Relaxed crystal structures

HgCdSe2 (Pna21), relaxed in r2SCAN+rVV10:
{"group": "Pna2_1", "cell": {"a": 7.5, "b": 8.65, "c": 7.082}, "sites": [["Cd", "4a", 0.0839, 0.1247, 0], ["Hg", "4a", 0.0847, 0.6246, 0.0007], ["Se", "4a", 0.0815, 0.124, 0.3736], ["Se", "4a", 0.084, 0.6264, 0.3771]]}

Tl2Cd3Te4 (Pm), no spin, relaxed in r2SCAN+rVV10:
{"group": "Pm", "cell": {"a": 4.624, "b": 4.617, "c": 14.393, "beta": 96.41}, "sites": [["Tl", "1a", 0, 0, 0], ["Tl", "1b", 0.3386, 0.5, 0.1524], ["Cd", "1a", 0.3212, 0, 0.3497], ["Cd", "1a", 0.4634, 0, 0.8032], ["Cd", "1b", 0.8865, 0.5, 0.5764], ["Te", "1a", 0.7779, 0, 0.2314], ["Te", "1a", 0.9253, 0, 0.69], ["Te", "1b", 0.3478, 0.5, 0.4633], ["Te", "1b", 0.5088, 0.5, 0.9226]]}

Tl2HgCd3Te5 (Cm), relaxed in r2SCAN+rVV10:
{"group": "Cm", "cell": {"a": 35.146, "b": 4.619, "c": 4.621, "beta": 92.31}, "sites": [["Tl", "2a", 0, 0, 0], ["Tl", "2a", 0.5621, 0, 0.7321], ["Te", "2a", 0.0942, 0, 0.3295], ["Cd", "2a", 0.1425, 0, 0.8416], ["Te", "2a", 0.6885, 0, 0.8745], ["Hg", "2a", 0.7349, 0, 0.3916], ["Te", "2a", 0.2814, 0, 0.3956], ["Cd", "2a", 0.3275, 0, 0.909], ["Te", "2a", 0.8737, 0, 0.9281], ["Cd", "2a", 0.9198, 0, 0.4435], ["Te", "2a", 0.4685, 0, 0.4549]]}

Tl2Hg3Cd5Te9 (Cm), relaxed in r2SCAN+rVV10:
{"group": "Cm", "cell": {"a": 61.186, "b": 4.617, "c": 4.619, "beta": 91.33}, "sites": [["Tl", "2a", 0, 0, 0], ["Tl", "2a", 0.5356, 0, 0.7235], ["Te", "2a", 0.0541, 0, 0.3171], ["Cd", "2a", 0.0818, 0, 0.8235], ["Te", "2a", 0.6084, 0, 0.8455], ["Cd", "2a", 0.6349, 0, 0.3544], ["Te", "2a", 0.1614, 0, 0.3593], ["Hg", "2a", 0.1881, 0, 0.8673], ["Te", "2a", 0.7147, 0, 0.8763], ["Hg", "2a", 0.7413, 0, 0.3846], ["Te", "2a", 0.268, 0, 0.3926], ["Hg", "2a", 0.2945, 0, 0.9008], ["Te", "2a", 0.8213, 0, 0.9092], ["Cd", "2a", 0.8477, 0, 0.4173], ["Te", "2a", 0.3743, 0, 0.4251], ["Cd", "2a", 0.4009, 0, 0.933], ["Te", "2a", 0.9274, 0, 0.944], ["Cd", "2a", 0.9539, 0, 0.4534], ["Te", "2a", 0.4818, 0, 0.4587]]}

Tl2Hg2Cd4Te7 (Cm), relaxed in r2SCAN+rVV10:
{"group": "Cm", "cell": {"a": 48.172, "b": 4.618, "c": 4.619, "beta": 91.7}, "sites": [["Tl", "2a", 0, 0, 0], ["Tl", "2a", 0.5453, 0, 0.7258], ["Te", "2a", 0.0687, 0, 0.3211], ["Cd", "2a", 0.104, 0, 0.8296], ["Te", "2a", 0.6377, 0, 0.8545], ["Cd", "2a", 0.6713, 0, 0.3658], ["Te", "2a", 0.205, 0, 0.372], ["Hg", "2a", 0.2389, 0, 0.8821], ["Te", "2a", 0.7727, 0, 0.8948], ["Hg", "2a", 0.8065, 0, 0.4056], ["Te", "2a", 0.3405, 0, 0.4143], ["Cd", "2a", 0.3741, 0, 0.9244], ["Te", "2a", 0.9078, 0, 0.938], ["Cd", "2a", 0.9414, 0, 0.4496], ["Te", "2a", 0.4769, 0, 0.4572]]}

Tl2HgCd3Te5 (Pm), relaxed in r2SCAN+rVV10:
{"group": "Pm", "cell": {"a": 35.11, "b": 4.62, "c": 4.622, "beta": 92.25}, "sites": [["Tl", "1a", 0, 0, 0], ["Tl", "1b", 0.0642, 0.5, 0.7455], ["Te", "1a", 0.0945, 0, 0.3329], ["Hg", "1a", 0.1432, 0, 0.8399], ["Te", "1b", 0.1898, 0.5, 0.883], ["Cd", "1b", 0.2358, 0.5, 0.3984], ["Te", "1a", 0.2822, 0, 0.4041], ["Cd", "1a", 0.3284, 0, 0.9173], ["Te", "1b", 0.3747, 0.5, 0.9355], ["Cd", "1b", 0.4208, 0.5, 0.4506], ["Te", "1a", 0.4695, 0, 0.4609], ["Tl", "1b", 0.5011, 0.5, 0.006], ["Tl", "1a", 0.5631, 0, 0.7391], ["Te", "1b", 0.5953, 0.5, 0.3372], ["Cd", "1b", 0.6436, 0.5, 0.8494], ["Te", "1a", 0.6898, 0, 0.8772], ["Cd", "1a", 0.736, 0, 0.3918], ["Te", "1b", 0.7823, 0.5, 0.4015], ["Cd", "1b", 0.8286, 0.5, 0.9148], ["Te", "1a", 0.8747, 0, 0.9333], ["Hg", "1a", 0.9213, 0, 0.4493], ["Te", "1b", 0.9702, 0.5, 0.4611]]}

Tl2Hg2Cd4Te7 (P42nm), relaxed in r2SCAN+rVV10:
{"group": "P4_2nm", "cell": {"a": 15.388, "c": 4.477}, "sites": [["Cd", "8d", 0.1034, 0.3563, 0], ["Te", "8d", 0.1888, 0.4288, 0.4991], ["Te", "4c", 0.1834, 0.1834, -0.0584], ["Hg", "4c", 0.1016, 0.1016, 0.3887], ["Te", "2a", 0, 0, 0.7352], ["Tl", "4c", 0.3474, 0.3474, 0.0202]]}
